Relaxed surfaces of Dy2Ru2Sn (C2/c)

Miller indices refer to the conventional cell with roughly a = 10.0 Å, b = 5.5 Å, c = 8.0 Å, beta = 106.0°. A slab's termination, or an adsorbate's site, needn't be the most stable one. Unless it was free, the lattice is the bulk crystal's, which may come from another functional.

A (11-1) slab with N added as an adsorbate (8 Dy, 1 N, 8 Ru and 4 Sn atoms), relaxed in RPBE with the first 11 atoms held:
21
Lattice="5.7998 0 0 1.1821 8.7324 0 0 0 23.1576" pbc="T T F"
Sn 3.447 5.735 6.438
Dy 3.437 2.434 6.83
Ru 3.404 8.296 7.277
Dy 6.374 7.097 7.439
Ru 5.194 4.365 8.039
Ru 1.843 4.307 8.207
Dy 0.609 1.564 8.79
Ru 3.606 0.402 9.026
Dy 3.561 6.394 9.654
Sn 3.63 3.065 9.903
Sn 6.461 7.819 10.755
Dy 0.778 4.484 10.981
Ru 5.391 1.788 11.602
Dy 2.333 0.513 11.752
Ru 2.441 6.449 12.332
Ru 4.864 6.604 12.635
Dy 3.71 3.77 13.238
Ru 1.001 2.5 13.468
N 2.767 1.684 13.755
Dy 4.627 0.384 13.961
Sn 0.814 5.184 14.172

A (11-1) slab with N added as an adsorbate (8 Dy, 1 N, 8 Ru and 4 Sn atoms), relaxed in RPBE with the first 11 atoms held:
21
Lattice="5.7998 0 0 1.1821 8.7324 0 0 0 23.1576" pbc="T T F"
Sn 3.447 5.735 6.438
Dy 3.437 2.434 6.83
Ru 3.404 8.296 7.277
Dy 6.374 7.097 7.439
Ru 5.194 4.365 8.039
Ru 1.843 4.307 8.207
Dy 0.609 1.564 8.79
Ru 3.606 0.402 9.026
Dy 3.561 6.394 9.654
Sn 3.63 3.065 9.903
Sn 6.461 7.819 10.755
Dy 0.695 4.499 10.99
Ru 5.302 1.748 11.602
Dy 2.513 0.517 11.903
Ru 2.381 6.517 12.435
Ru 4.844 6.544 12.592
Dy 3.656 3.707 13.351
Ru 0.747 2.579 13.472
N 2.388 1.854 13.774
Dy 6.572 8.414 13.822
Sn 0.737 5.168 14.232

A (11-1) slab (8 Dy, 8 Ru and 4 Sn atoms), relaxed in RPBE with the first 11 atoms held:
20
Lattice="5.7998 0 0 1.1821 8.7324 0 0 0 23.1576" pbc="T T F"
Sn 3.447 5.735 6.438
Dy 3.437 2.434 6.83
Ru 3.404 8.296 7.277
Dy 6.374 7.097 7.439
Ru 5.194 4.365 8.039
Ru 1.843 4.307 8.207
Dy 0.609 1.564 8.79
Ru 3.606 0.402 9.026
Dy 3.561 6.394 9.654
Sn 3.63 3.065 9.903
Sn 6.461 7.819 10.755
Dy 0.727 4.489 10.995
Ru 5.309 1.754 11.637
Dy 2.507 0.582 11.868
Ru 2.452 6.568 12.449
Ru 4.9 6.518 12.619
Dy 3.714 3.787 13.217
Ru 0.893 2.576 13.393
Dy 6.656 8.444 13.83
Sn 0.845 5.14 14.211
